Relaxed surfaces of Sc2Ti2O7 (Fd-3m)

Miller indices refer to the conventional cell with roughly a = 9.8 Å. A slab's termination, or an adsorbate's site, needn't be the most stable one. Unless it was free, the lattice is the bulk crystal's, which may come from another functional.

A (211) slab (84 O, 24 Sc and 24 Ti atoms), relaxed in r2SCAN+rVV10 with the first 56 atoms held:
132
Lattice="6.9109 0 0 0 16.9281 0 0 0 26.87" pbc="T T F"
O 3.715 1.904 11.29
O 6.651 1.904 11.29
O 3.715 6.136 11.29
O 6.651 6.136 11.29
Ti 0 0 11.44
Ti 3.455 0 11.44
Sc 0 8.464 11.44
Sc 3.455 8.464 11.44
O 0.26 10.792 11.59
O 3.196 10.792 11.59
O 0.26 15.024 11.59
O 3.196 15.024 11.59
O 5.183 3.739 12.138
O 5.183 16.435 12.138
O 1.728 3.527 12.438
Sc 1.728 5.643 12.438
Ti 5.183 5.643 12.438
O 1.728 7.759 12.438
Ti 1.728 14.107 12.438
Sc 5.183 14.107 12.438
O 5.183 7.547 12.737
O 5.183 11.779 12.737
O 0.26 0.493 13.285
O 3.196 0.493 13.285
O 0.26 13.19 13.285
O 3.196 13.19 13.285
Sc 0 2.821 13.435
Sc 3.455 2.821 13.435
Ti 0 11.285 13.435
Ti 3.455 11.285 13.435
O 3.715 5.149 13.585
O 6.651 5.149 13.585
O 3.715 9.381 13.585
O 6.651 9.381 13.585
O 1.728 10.792 14.133
O 1.728 15.024 14.133
Ti 1.728 0 14.433
Sc 5.183 0 14.433
O 5.183 2.116 14.433
Sc 1.728 8.464 14.433
Ti 5.183 8.464 14.433
O 5.183 14.812 14.433
O 1.728 1.904 14.732
O 1.728 6.136 14.732
O 3.715 7.547 15.28
O 6.651 7.547 15.28
O 3.715 11.779 15.28
O 6.651 11.779 15.28
Ti 0 5.643 15.43
Ti 3.455 5.643 15.43
Sc 0 14.107 15.43
Sc 3.455 14.107 15.43
O 0.26 3.739 15.58
O 3.196 3.739 15.58
O 0.26 16.435 15.58
O 3.196 16.435 15.58
O 3.469 8.293 7.186
O 5.823 0.912 7.303
O 0.21 4.593 7.25
O 1.221 9.766 7.341
Ti 6.883 10.915 7.524
Sc 6.875 2.683 7.652
O 5.461 10.072 7.899
O 2.126 6.156 8.089
O 5.378 14.652 8.149
Ti 2.047 8.116 8.205
Ti 5.303 16.447 8.337
O 1.561 1.861 8.494
Sc 5.035 8.104 8.482
O 0.114 7.489 8.56
O 5.074 5.94 8.724
O 1.805 14.797 8.701
Ti 0.193 5.566 8.76
Sc 1.783 16.836 8.863
O 0.282 11.952 9.02
O 3.332 11.802 9.297
O 6.477 3.521 9.393
Ti 3.372 5.67 9.406
O 3.809 16.75 9.386
O 6.691 16.452 9.518
O 3.719 3.731 9.581
O 3.316 7.715 9.572
Sc 3.336 13.791 9.639
Sc 0.075 14.065 9.596
O 1.562 9.315 10.023
O 1.595 4.946 10.152
Ti 1.822 11.133 10.241
Sc 1.83 2.971 10.316
Ti 5.127 2.951 10.545
O 5.229 9.168 10.498
O 5.211 13.353 10.559
Sc 5.123 11.227 10.666
O 1.746 0.312 10.822
O 1.702 13.064 10.803
O 5.201 5.331 16.048
O 5.157 9.506 16.067
Sc 1.667 11.344 16.204
Ti 1.672 2.691 16.325
O 1.755 9.218 16.311
O 1.773 13.403 16.372
Sc 5.285 2.672 16.554
Ti 5.278 11.438 16.629
O 5.05 0.697 16.718
O 5.017 13.256 16.847
Sc 6.791 8.78 17.231
O 0.263 1.912 17.289
Sc 3.531 8.506 17.274
O 6.771 14.856 17.298
O 3.236 6.119 17.353
O 3.022 2.122 17.477
O 0.354 5.821 17.484
Ti 6.827 16.901 17.464
O 6.787 10.769 17.573
O 3.737 10.619 17.85
Sc 5.239 5.735 18.007
Ti 3.648 0.077 18.11
O 1.619 16.631 18.146
O 5.26 7.773 18.169
O 3.57 15.082 18.31
O 5.016 3.782 18.376
Sc 1.579 14.467 18.388
Ti 1.848 6.124 18.533
O 1.922 7.919 18.721
Ti 5.502 14.455 18.665
O 5.582 16.415 18.781
O 2.006 12.499 18.971
Sc 3.42 2.96 19.218
Ti 3.427 11.656 19.346
O 4.676 12.804 19.529
O 3.665 1.049 19.62
O 2.367 4.731 19.567
O 0.013 14.278 19.684

A (310) slab (98 O, 28 Sc and 28 Ti atoms), relaxed in r2SCAN+rVV10 with the first 58 atoms held:
154
Lattice="9.7735 0 0 0 15.4532 0 0 0 25.9494" pbc="T T F"
O 6.108 3.747 11.005
O 8.552 11.474 11.005
Sc 2.443 2.318 11.429
Ti 7.33 2.318 11.429
O 1.589 6.181 11.429
O 5.741 6.181 11.429
O 8.552 6.181 11.429
Sc 2.443 10.045 11.429
Ti 7.33 10.045 11.429
O 3.298 13.908 11.429
O 6.108 13.908 11.429
O 8.919 13.908 11.429
O 8.552 0.889 11.854
O 6.108 8.615 11.854
O 1.222 0.424 12.086
O 3.665 8.151 12.086
Sc 0 4.636 12.202
Ti 4.887 4.636 12.202
Ti 0 12.363 12.202
Sc 4.887 12.363 12.202
O 6.108 1.121 12.318
O 8.552 8.848 12.318
O 3.665 0.657 12.55
O 1.222 8.383 12.55
O 1.222 3.091 12.975
O 4.032 3.091 12.975
O 8.185 3.091 12.975
Ti 2.443 6.954 12.975
Sc 7.33 6.954 12.975
O 0.855 10.817 12.975
O 3.665 10.817 12.975
O 6.476 10.817 12.975
Ti 2.443 14.681 12.975
Sc 7.33 14.681 12.975
O 3.665 5.525 13.399
O 1.222 13.251 13.399
O 6.108 5.06 13.631
O 8.552 12.787 13.631
Sc 0 1.545 13.747
Ti 4.887 1.545 13.747
Ti 0 9.272 13.747
Sc 4.887 9.272 13.747
O 1.222 5.757 13.863
O 3.665 13.483 13.863
O 8.552 5.293 14.096
O 6.108 13.019 14.096
O 1.589 0 14.52
O 5.741 0 14.52
O 8.552 0 14.52
Sc 2.443 3.863 14.52
Ti 7.33 3.863 14.52
O 3.298 7.727 14.52
O 6.108 7.727 14.52
O 8.919 7.727 14.52
Sc 2.443 11.59 14.52
Ti 7.33 11.59 14.52
O 6.108 2.434 14.944
O 8.552 10.161 14.944
O 2.981 15.141 7
O 7.913 7.404 7.364
O 6.111 15.042 7.357
O 3.164 9.729 7.54
Ti 4.463 14.208 7.489
O 5.967 9.955 7.753
O 8.526 1.876 7.867
O 4.216 12.454 7.893
Sc 0.158 13.59 8.073
O 6.02 4.525 8.248
O 9.15 4.653 8.186
Ti 7.186 8.67 8.321
Ti 7.333 0.652 8.354
O 2.895 4.176 8.42
O 1.479 12.195 8.351
Sc 7.443 5.73 8.513
Ti 4.416 10.542 8.479
O 8.611 12.273 8.524
Sc 2.571 8.22 8.734
Sc 2.496 0.545 8.752
Ti 9.567 3.166 8.965
O 1.102 6.792 9.049
O 8.493 14.86 9.087
O 4.009 14.599 9.227
Sc 4.698 3.622 9.299
O 6.308 7.452 9.301
Sc 0.088 10.9 9.432
O 1.32 14.456 9.525
O 0.866 1.451 9.624
Ti 2.202 5.297 9.639
O 3.634 6.681 9.57
O 8.355 9.336 9.639
Ti 2.718 12.923 9.717
O 6.43 1.221 9.793
O 4.045 9.216 9.829
O 3.687 1.661 9.951
O 1.285 9.306 9.955
Sc 7.432 12.893 10.102
O 8.455 3.195 10.334
O 3.685 11.563 10.336
O 1.038 3.899 10.406
O 6.205 11.321 10.459
Ti 4.911 7.587 10.636
Ti 0.003 0.084 10.692
Sc 0.183 7.573 10.794
O 1.287 11.988 10.805
Sc 4.844 0.094 10.943
O 3.549 4.353 10.863
Sc 4.844 6.088 15.006
O 3.549 1.829 15.086
O 1.287 9.646 15.144
Sc 0.183 14.061 15.155
Ti 0.003 6.098 15.257
Ti 4.911 14.047 15.314
O 1.038 2.282 15.543
O 6.205 10.314 15.49
O 8.455 2.987 15.616
O 3.685 10.071 15.613
Sc 7.432 8.742 15.848
O 3.687 4.521 15.998
O 1.285 12.328 15.994
O 4.045 12.419 16.121
O 6.43 4.961 16.156
Ti 2.718 8.712 16.232
Ti 2.202 0.884 16.31
O 0.866 4.731 16.325
O 8.355 12.298 16.311
O 1.32 7.179 16.424
O 3.634 14.953 16.38
Sc 0.088 10.734 16.517
O 6.308 14.182 16.649
Sc 4.698 2.56 16.651
O 4.009 7.036 16.722
O 8.493 6.775 16.863
O 1.102 14.842 16.901
Ti 9.567 3.015 16.984
Sc 2.496 5.637 17.198
Sc 2.571 13.415 17.215
Sc 7.443 0.452 17.436
O 8.611 9.362 17.425
O 2.895 2.005 17.529
Ti 4.416 11.093 17.471
Ti 7.333 5.529 17.596
O 1.479 9.44 17.598
Ti 7.186 12.965 17.628
O 6.02 1.657 17.701
O 9.15 1.529 17.763
Sc 0.158 8.044 17.876
O 8.526 4.306 18.082
O 4.216 9.181 18.057
O 5.967 11.679 18.196
O 3.164 11.905 18.41
Ti 4.463 7.426 18.46
O 6.111 6.593 18.593
O 7.913 14.231 18.585
O 2.981 6.494 18.949

A (211) slab (126 O, 36 Sc and 36 Ti atoms), relaxed in r2SCAN+rVV10 with the first 70 atoms held:
198
Lattice="6.9109 0 0 0 16.9281 0 0 0 32.855" pbc="T T F"
Sc 0 2.821 13.435
Sc 3.455 2.821 13.435
Ti 0 11.285 13.435
Ti 3.455 11.285 13.435
O 3.715 5.149 13.585
O 6.651 5.149 13.585
O 3.715 9.381 13.585
O 6.651 9.381 13.585
O 1.728 10.792 14.133
O 1.728 15.024 14.133
Ti 1.728 0 14.433
Sc 5.183 0 14.433
O 5.183 2.116 14.433
Sc 1.728 8.464 14.433
Ti 5.183 8.464 14.433
O 5.183 14.812 14.433
O 1.728 1.904 14.732
O 1.728 6.136 14.732
O 3.715 7.547 15.28
O 6.651 7.547 15.28
O 3.715 11.779 15.28
O 6.651 11.779 15.28
Ti 0 5.643 15.43
Ti 3.455 5.643 15.43
Sc 0 14.107 15.43
Sc 3.455 14.107 15.43
O 0.26 3.739 15.58
O 3.196 3.739 15.58
O 0.26 16.435 15.58
O 3.196 16.435 15.58
O 5.183 5.149 16.128
O 5.183 9.381 16.128
Ti 1.728 2.821 16.428
Sc 5.183 2.821 16.428
O 1.728 9.169 16.428
Sc 1.728 11.285 16.428
Ti 5.183 11.285 16.428
O 1.728 13.401 16.428
O 5.183 0.493 16.727
O 5.183 13.19 16.727
O 0.26 1.904 17.275
O 3.196 1.904 17.275
O 0.26 6.136 17.275
O 3.196 6.136 17.275
Ti 0 0 17.425
Ti 3.455 0 17.425
Sc 0 8.464 17.425
Sc 3.455 8.464 17.425
O 3.715 10.792 17.575
O 6.651 10.792 17.575
O 3.715 15.024 17.575
O 6.651 15.024 17.575
O 1.728 3.739 18.123
O 1.728 16.435 18.123
O 5.183 3.527 18.423
Ti 1.728 5.643 18.423
Sc 5.183 5.643 18.423
O 5.183 7.759 18.423
Sc 1.728 14.107 18.423
Ti 5.183 14.107 18.423
O 1.728 7.547 18.722
O 1.728 11.779 18.722
O 3.715 0.493 19.27
O 6.651 0.493 19.27
O 3.715 13.19 19.27
O 6.651 13.19 19.27
Sc 0 2.821 19.42
Sc 3.455 2.821 19.42
Ti 0 11.285 19.42
Ti 3.455 11.285 19.42
O 0.875 9.253 6.929
O 3.608 8.601 7.391
O 5.847 1.034 7.551
O 6.885 4.695 7.759
Sc 0.022 2.745 7.85
Ti 0.273 10.557 8.007
O 2.001 6.362 8.125
Ti 2.047 8.273 8.092
O 5.144 14.856 8.261
O 1.729 1.951 8.37
O 0.703 12.258 8.497
O 1.86 14.869 8.506
O 5.56 10.357 8.681
Ti 5.299 16.674 8.655
O 5.009 6.229 8.848
Sc 4.974 8.322 8.846
Sc 1.693 16.901 8.861
Ti 0.158 5.834 9.135
O 0.13 7.755 9.277
O 1.435 9.875 9.337
O 3.462 12.112 9.348
Sc 0.097 14.053 9.263
Ti 3.314 5.849 9.428
Sc 3.499 14.198 9.426
O 3.593 16.676 9.394
O 3.842 3.832 9.518
O 6.841 16.155 9.531
O 6.73 3.019 9.845
O 3.118 7.897 9.764
O 1.64 4.998 10.175
Ti 1.944 11.527 10.2
Sc 1.924 2.924 10.28
O 5.381 0.92 10.493
Ti 5.02 2.863 10.499
Sc 4.996 11.28 10.569
O 5.398 13.381 10.565
O 1.515 13.24 10.742
O 1.556 0.666 10.82
O 5.215 9.12 10.852
O 6.511 5.854 11.1
Sc 0.258 8.85 11.171
O 3.614 6.055 11.318
Ti 3.657 0.136 11.413
O 3.473 2.087 11.373
O 0.351 10.893 11.444
O 3.022 15.202 11.359
Ti 6.825 16.891 11.44
O 3.092 10.786 11.501
Sc 3.635 8.19 11.739
O 0.283 15.174 11.822
O 5.322 3.508 12.19
Sc 1.49 5.591 12.284
O 5.094 16.231 12.301
O 1.623 3.512 12.426
Ti 5.202 5.574 12.394
O 1.654 7.797 12.388
Ti 1.829 14.174 12.394
Sc 5.433 14.057 12.463
O 5.177 11.671 12.764
O 5.14 7.34 12.925
O 3.18 0.51 13.237
O 0.153 0.709 13.158
O 3.245 13.209 13.18
O 0.281 13.188 13.277
O 3.18 5.132 19.618
O 0.281 9.382 19.578
O 0.153 4.933 19.697
O 3.245 9.362 19.675
O 5.14 15.231 19.93
O 5.177 10.9 20.091
O 1.623 2.131 20.429
Sc 5.433 8.514 20.392
Ti 5.202 0.069 20.461
Ti 1.829 8.397 20.461
O 1.654 14.774 20.467
Sc 1.49 0.052 20.571
O 5.094 6.34 20.554
O 5.322 2.135 20.665
O 0.283 7.396 21.033
Sc 3.635 14.381 21.116
Ti 3.657 5.507 21.442
Ti 6.825 5.68 21.415
O 0.351 11.678 21.411
O 3.092 11.784 21.354
O 3.473 3.556 21.482
O 3.022 7.369 21.496
O 3.614 16.516 21.537
Sc 0.258 13.721 21.684
O 6.511 16.716 21.755
O 1.556 4.977 22.035
O 5.215 13.451 22.003
O 1.515 9.331 22.113
O 5.398 9.189 22.29
Sc 4.996 11.291 22.286
Ti 5.02 2.779 22.356
O 5.381 4.722 22.362
Sc 1.924 2.719 22.575
O 1.64 0.645 22.68
Ti 1.944 11.044 22.655
O 6.73 2.624 23.01
O 3.118 14.674 23.091
O 3.842 1.811 23.337
O 6.841 6.416 23.324
Sc 3.499 8.373 23.429
Ti 3.314 16.722 23.427
O 3.593 5.894 23.461
O 3.462 10.459 23.507
O 1.435 12.695 23.518
Sc 0.097 8.518 23.592
O 0.13 14.816 23.578
Ti 0.158 16.737 23.72
Sc 1.693 5.67 23.994
Sc 4.974 14.249 24.009
O 5.009 16.342 24.007
Ti 5.299 5.897 24.2
O 5.56 12.214 24.174
O 1.86 7.702 24.349
O 0.703 10.313 24.358
O 1.729 3.691 24.485
O 5.144 7.715 24.594
O 2.001 16.209 24.73
Ti 0.273 12.014 24.848
Ti 2.047 14.298 24.763
Sc 0.022 2.898 25.005
O 6.885 0.948 25.096
O 5.847 4.608 25.304
O 3.608 13.97 25.464
O 0.875 13.318 25.926

A (310) slab (154 O, 44 Sc and 44 Ti atoms), relaxed in r2SCAN+rVV10 with the first 98 atoms held:
242
Lattice="9.7735 0 0 0 15.4532 0 0 0 32.1307" pbc="T T F"
O 1.222 3.091 12.975
O 4.032 3.091 12.975
O 8.185 3.091 12.975
Ti 2.443 6.954 12.975
Sc 7.33 6.954 12.975
O 0.855 10.817 12.975
O 3.665 10.817 12.975
O 6.476 10.817 12.975
Ti 2.443 14.681 12.975
Sc 7.33 14.681 12.975
O 3.665 5.525 13.399
O 1.222 13.251 13.399
O 6.108 5.06 13.631
O 8.552 12.787 13.631
Sc 0 1.545 13.747
Ti 4.887 1.545 13.747
Ti 0 9.272 13.747
Sc 4.887 9.272 13.747
O 1.222 5.757 13.863
O 3.665 13.483 13.863
O 8.552 5.293 14.096
O 6.108 13.019 14.096
O 1.589 0 14.52
O 5.741 0 14.52
O 8.552 0 14.52
Sc 2.443 3.863 14.52
Ti 7.33 3.863 14.52
O 3.298 7.727 14.52
O 6.108 7.727 14.52
O 8.919 7.727 14.52
Sc 2.443 11.59 14.52
Ti 7.33 11.59 14.52
O 6.108 2.434 14.944
O 8.552 10.161 14.944
O 3.665 1.97 15.177
O 1.222 9.696 15.177
Ti 0 6.181 15.293
Sc 4.887 6.181 15.293
Sc 0 13.908 15.293
Ti 4.887 13.908 15.293
O 8.552 2.666 15.409
O 6.108 10.393 15.409
O 1.222 2.202 15.641
O 3.665 9.929 15.641
Ti 2.443 0.773 16.065
Sc 7.33 0.773 16.065
O 0.855 4.636 16.065
O 3.665 4.636 16.065
O 6.476 4.636 16.065
Ti 2.443 8.499 16.065
Sc 7.33 8.499 16.065
O 1.222 12.363 16.065
O 4.032 12.363 16.065
O 8.185 12.363 16.065
O 1.222 7.07 16.49
O 3.665 14.797 16.49
O 8.552 6.606 16.722
O 6.108 14.332 16.722
Ti 0 3.091 16.838
Sc 4.887 3.091 16.838
Sc 0 10.817 16.838
Ti 4.887 10.817 16.838
O 3.665 7.302 16.954
O 1.222 15.029 16.954
O 6.108 6.838 17.186
O 8.552 14.564 17.186
O 3.298 1.545 17.611
O 6.108 1.545 17.611
O 8.919 1.545 17.611
Sc 2.443 5.409 17.611
Ti 7.33 5.409 17.611
O 1.589 9.272 17.611
O 5.741 9.272 17.611
O 8.552 9.272 17.611
Sc 2.443 13.135 17.611
Ti 7.33 13.135 17.611
O 8.552 3.979 18.035
O 6.108 11.706 18.035
O 1.222 3.515 18.267
O 3.665 11.242 18.267
Ti 0 0 18.383
Sc 4.887 0 18.383
Sc 0 7.727 18.383
Ti 4.887 7.727 18.383
O 6.108 4.212 18.499
O 8.552 11.938 18.499
O 3.665 3.747 18.732
O 1.222 11.474 18.732
Ti 2.443 2.318 19.156
Sc 7.33 2.318 19.156
O 1.222 6.181 19.156
O 4.032 6.181 19.156
O 8.185 6.181 19.156
Ti 2.443 10.045 19.156
Sc 7.33 10.045 19.156
O 0.855 13.908 19.156
O 3.665 13.908 19.156
O 6.476 13.908 19.156
O 2.902 15.044 7.042
O 7.932 7.258 7.34
O 6.042 15.125 7.276
O 3.314 9.76 7.543
Ti 4.47 14.189 7.485
O 6.112 9.826 7.673
O 4.54 12.407 7.723
O 8.371 1.913 7.854
Sc 0.259 13.534 8.047
O 9.259 4.607 8.122
Ti 7.298 0.59 8.33
Ti 7.339 8.587 8.296
O 2.885 4.229 8.404
O 6.048 4.514 8.375
Ti 4.63 10.571 8.404
O 1.613 12.149 8.37
Sc 7.548 5.645 8.55
O 8.755 12.192 8.571
Sc 2.651 8.244 8.693
Sc 2.482 0.519 8.773
Ti 9.456 3.104 8.966
O 1.144 6.853 9.014
O 8.507 14.785 8.962
O 4.038 14.547 9.244
Sc 4.631 3.613 9.274
O 0.762 1.429 9.441
O 6.456 7.434 9.389
O 8.626 9.195 9.521
Sc 0.184 10.839 9.522
O 1.345 14.422 9.514
Ti 2.138 5.341 9.602
O 3.666 6.688 9.551
O 6.434 1.112 9.818
O 4.208 9.205 9.806
Ti 2.676 12.865 9.806
O 3.648 1.674 9.983
O 1.482 9.304 10.011
Sc 7.574 12.821 10.108
O 8.249 3.346 10.249
O 6.377 11.15 10.2
O 3.874 11.586 10.284
O 0.997 3.9 10.413
Ti 0.006 0.055 10.632
Ti 4.964 7.555 10.573
O 3.501 4.399 10.846
Sc 0.189 7.737 10.825
O 1.386 11.985 10.847
Sc 4.876 0.119 10.909
O 5.844 3.422 11.145
O 8.662 11.359 11.123
Sc 2.876 9.968 11.295
O 9.001 13.873 11.324
Sc 2.446 2.677 11.381
O 1.57 6.175 11.432
Ti 7.196 10.022 11.413
O 6.15 13.862 11.419
Ti 7.292 2.36 11.451
O 5.704 6.156 11.487
O 8.648 6.291 11.491
O 3.299 13.794 11.463
O 8.603 0.865 11.822
O 1.288 0.397 11.918
O 6.129 8.585 11.916
O 3.703 8.167 12.046
Ti 4.883 4.667 12.218
Sc 0.085 4.84 12.227
O 8.61 8.95 12.232
Ti 0.077 12.329 12.278
Sc 4.796 12.502 12.285
O 6.169 1.027 12.351
O 3.722 0.559 12.635
O 1.22 8.325 12.663
O 1.22 0.946 19.468
O 3.722 8.713 19.496
O 6.169 8.245 19.78
Sc 4.796 12.223 19.846
O 8.61 0.322 19.899
Sc 0.085 4.432 19.903
Ti 4.883 4.605 19.913
Ti 0.077 12.396 19.853
O 3.703 1.105 20.085
O 6.129 0.687 20.215
O 1.288 8.875 20.213
O 8.603 8.407 20.308
O 8.648 2.981 20.64
O 5.704 3.116 20.644
O 1.57 3.097 20.699
Sc 2.446 6.595 20.75
Ti 7.292 6.912 20.68
O 3.299 10.931 20.667
O 6.15 10.863 20.711
Ti 7.196 14.703 20.717
O 9.001 10.852 20.807
Sc 2.876 14.757 20.836
O 5.844 5.85 20.985
O 8.662 13.366 21.007
Sc 4.876 9.153 21.222
Sc 0.189 1.535 21.306
O 3.501 4.873 21.285
O 1.386 12.74 21.283
Ti 0.006 9.217 21.498
Ti 4.964 1.717 21.558
O 0.997 5.372 21.718
O 3.874 13.14 21.847
O 8.249 5.926 21.882
O 6.377 13.576 21.931
Sc 7.574 11.904 22.023
O 3.648 7.598 22.147
O 1.482 15.421 22.12
O 4.208 0.067 22.325
O 6.434 8.16 22.313
Ti 2.676 11.86 22.324
Ti 2.138 3.931 22.528
O 8.626 0.077 22.61
O 3.666 2.584 22.58
O 1.345 10.303 22.617
Sc 0.184 13.886 22.609
O 6.456 1.838 22.742
O 0.762 7.843 22.689
Sc 4.631 5.659 22.857
O 4.038 10.178 22.887
O 1.144 2.419 23.116
Ti 9.456 6.168 23.165
O 8.507 9.94 23.169
Sc 2.651 1.028 23.438
Sc 2.482 8.753 23.358
Sc 7.548 3.627 23.581
O 8.755 12.533 23.56
O 2.885 5.043 23.726
Ti 4.63 14.154 23.727
Ti 7.339 0.684 23.835
O 6.048 4.758 23.756
Ti 7.298 8.682 23.801
O 1.613 12.576 23.761
O 9.259 4.665 24.008
Sc 0.259 11.191 24.084
O 8.371 7.359 24.276
O 4.54 12.319 24.408
O 6.112 14.899 24.457
Ti 4.47 10.536 24.645
O 3.314 14.965 24.587
O 7.932 2.014 24.791
O 6.042 9.6 24.855
O 2.902 9.681 25.088

A (110) slab (42 O, 12 Sc and 12 Ti atoms), relaxed in r2SCAN+rVV10 with the first 26 atoms held:
66
Lattice="6.9109 0 0 0 9.7735 0 0 0 25.2663" pbc="T T F"
Ti 1.728 2.443 10.905
Sc 5.183 2.443 10.905
Sc 1.728 7.33 10.905
Ti 5.183 7.33 10.905
O 0.26 3.665 11.165
O 3.196 3.665 11.165
O 3.715 6.108 11.165
O 6.651 6.108 11.165
Sc 0 0 12.633
Sc 3.455 0 12.633
O 5.183 1.222 12.633
O 1.728 1.589 12.633
O 5.183 4.032 12.633
Ti 0 4.887 12.633
Ti 3.455 4.887 12.633
O 1.728 5.741 12.633
O 5.183 8.185 12.633
O 1.728 8.552 12.633
O 0.26 3.665 14.101
O 3.196 3.665 14.101
O 3.715 6.108 14.101
O 6.651 6.108 14.101
Ti 1.728 2.443 14.361
Sc 5.183 2.443 14.361
Sc 1.728 7.33 14.361
Ti 5.183 7.33 14.361
Ti 5.183 7.364 7.533
O 0.061 1.248 7.657
O 3.394 1.248 7.657
Sc 5.183 2 7.84
O 3.82 8.351 7.757
O 6.546 8.351 7.757
O 5.183 6.136 8.876
Ti 0.086 0.064 9.027
Ti 3.369 0.064 9.027
O 5.183 3.562 9.139
O 1.728 3.496 9.161
O 1.728 6.069 9.335
O 1.728 9.086 9.299
O 5.183 0.766 9.375
Sc 0.152 4.812 9.496
Sc 3.303 4.812 9.496
O 0.273 1.242 10.639
O 3.182 1.242 10.639
O 3.751 8.492 10.59
O 6.615 8.492 10.59
O 0.273 1.242 14.628
O 3.182 1.242 14.628
O 3.751 8.492 14.676
O 6.615 8.492 14.676
Sc 0.152 4.812 15.771
Sc 3.303 4.812 15.771
O 5.183 0.766 15.891
O 1.728 6.069 15.931
O 1.728 9.086 15.967
O 1.728 3.496 16.105
O 5.183 3.562 16.127
Ti 0.086 0.064 16.239
Ti 3.369 0.064 16.239
O 5.183 6.136 16.391
Sc 5.183 2 17.427
O 3.82 8.351 17.509
O 6.546 8.351 17.509
O 0.061 1.248 17.61
O 3.394 1.248 17.61
Ti 5.183 7.364 17.734
